Relaxed surfaces of C21Ta19Hf6N6 (P-31m)

Miller indices refer to the conventional cell with roughly a = 5.5 Å, c = 23.0 Å. A slab's termination, or an adsorbate's site, needn't be the most stable one. Unless it was free, the lattice is the bulk crystal's, which may come from another functional.

A (0001) slab (21 C, 6 Hf, 6 N and 19 Ta atoms), relaxed in r2SCAN with the first 30 atoms held:
52
Lattice="5.4921 0 0 -2.7461 4.7563 0 0 0 36.7624" pbc="T T F"
Hf 1.822 0 12.52
Hf -0.911 1.578 12.52
Hf 1.835 3.178 12.52
C 3.657 0 13.902
C 0.918 1.589 13.902
C -1.828 3.167 13.902
Ta 0 0 15.169
Ta 2.746 1.585 15.176
Ta 0 3.171 15.176
C 1.832 0 16.456
C -0.916 1.586 16.456
C 1.83 3.17 16.456
Ta 3.665 0 17.726
Ta 0.914 1.583 17.726
Ta -1.832 3.174 17.726
C 0 0 19.019
C 2.746 1.585 19.019
C 0 3.171 19.019
Ta 1.827 0 20.312
Ta -0.914 1.583 20.312
Ta 1.832 3.174 20.312
C 3.661 0 21.582
C 0.916 1.586 21.582
C -1.83 3.17 21.582
Ta 0 0 22.869
Ta 2.746 1.585 22.862
Ta 0 3.171 22.862
C 1.835 0 24.136
C -0.918 1.589 24.136
C 1.828 3.167 24.136
Ta 0 0 7.897
N 1.79 0 8.698
N -0.895 1.55 8.698
N 1.851 3.206 8.698
Ta 3.505 0 9.9
Ta 0.993 1.721 9.9
Ta -1.753 3.036 9.9
C 0 0 11.178
C 2.746 1.585 11.202
C 0 3.171 11.202
Hf 3.662 0 25.513
Hf 0.915 1.585 25.513
Hf -1.831 3.171 25.513
C 0 0 26.862
C 2.746 1.585 26.861
C 0 3.171 26.861
Ta 1.831 0 28.262
Ta -0.915 1.585 28.262
Ta 1.831 3.171 28.262
N 3.661 0 29.119
N 0.915 1.585 29.119
N -1.831 3.171 29.119

A (0001) slab (42 C, 12 Hf, 12 N and 38 Ta atoms), relaxed in r2SCAN:
104
Lattice="5.4921 0 0 0 9.5127 0 0 0 38.0379" pbc="T T F"
Ta 5.484 0 7.874
N 1.796 0 8.66
N 4.592 1.542 8.681
N 4.592 7.971 8.681
N 1.841 3.155 8.897
N 4.604 4.756 8.884
N 1.841 6.358 8.897
Ta 0.952 4.756 9.728
Ta 3.7 3.156 9.765
Ta 3.7 6.357 9.765
Ta 3.473 0 9.916
Ta 0.949 1.644 9.923
Ta 0.949 7.868 9.923
C 2.756 4.756 11.129
C 5.486 0 11.192
C 2.758 1.601 11.178
C 5.478 3.176 11.153
C 5.478 6.336 11.153
C 2.758 7.911 11.178
Hf 1.818 0 12.543
Hf 4.568 1.577 12.525
Hf 1.842 3.165 12.498
Hf 4.593 4.756 12.491
Hf 1.842 6.347 12.498
Hf 4.568 7.936 12.525
C 3.657 0 13.902
C 0.913 1.596 13.905
C 3.666 3.18 13.895
C 0.919 4.756 13.895
C 3.666 6.333 13.895
C 0.913 7.917 13.905
Ta 0.015 0 15.178
Ta 2.755 1.593 15.186
Ta 0.001 3.174 15.178
Ta 2.74 4.756 15.171
Ta 0.001 6.339 15.178
Ta 2.755 7.92 15.186
C 1.831 0 16.462
C 4.577 1.583 16.459
C 1.831 3.169 16.453
C 4.578 4.756 16.451
C 1.831 6.344 16.453
C 4.577 7.93 16.459
Ta 3.649 0 17.725
Ta 0.904 1.596 17.721
Ta 3.661 3.181 17.72
Ta 0.921 4.756 17.719
Ta 3.661 6.332 17.72
Ta 0.904 7.917 17.721
C 5.491 0 19.014
C 2.746 1.585 19.016
C 0 3.171 19.022
C 2.747 4.756 19.024
C 0 6.342 19.022
C 2.746 7.927 19.016
Ta 1.825 0 20.319
Ta 4.578 1.575 20.318
Ta 1.842 3.161 20.317
Ta 4.59 4.756 20.313
Ta 1.842 6.352 20.317
Ta 4.578 7.937 20.318
C 3.66 0 21.587
C 0.915 1.588 21.585
C 3.661 3.173 21.579
C 0.915 4.756 21.576
C 3.661 6.339 21.579
C 0.915 7.925 21.585
Ta 0.007 0 22.867
Ta 2.745 1.582 22.86
Ta 5.483 3.164 22.852
Ta 2.731 4.756 22.86
Ta 5.483 6.349 22.852
Ta 2.745 7.93 22.86
C 1.827 0 24.142
C 4.572 1.577 24.143
C 1.833 3.16 24.133
C 4.581 4.756 24.136
C 1.833 6.352 24.133
C 4.572 7.936 24.143
Hf 3.646 0 25.547
Hf 0.904 1.591 25.539
Hf 3.67 3.18 25.513
Hf 0.929 4.756 25.494
Hf 3.67 6.333 25.513
Hf 0.904 7.922 25.539
C 2.752 4.756 26.846
C 5.482 0 26.909
C 2.76 1.58 26.885
C 5.48 3.155 26.86
C 5.48 6.358 26.86
C 2.76 7.933 26.885
Ta 1.797 3.112 28.115
Ta 4.766 4.756 28.122
Ta 1.797 6.401 28.115
Ta 1.794 0 28.31
Ta 4.539 1.6 28.273
Ta 4.539 7.912 28.273
N 0.905 1.602 29.141
N 0.905 7.911 29.141
N 3.635 0 29.154
N 3.646 3.214 29.357
N 0.95 4.756 29.378
N 3.646 6.298 29.357
Ta 2.754 4.756 30.164
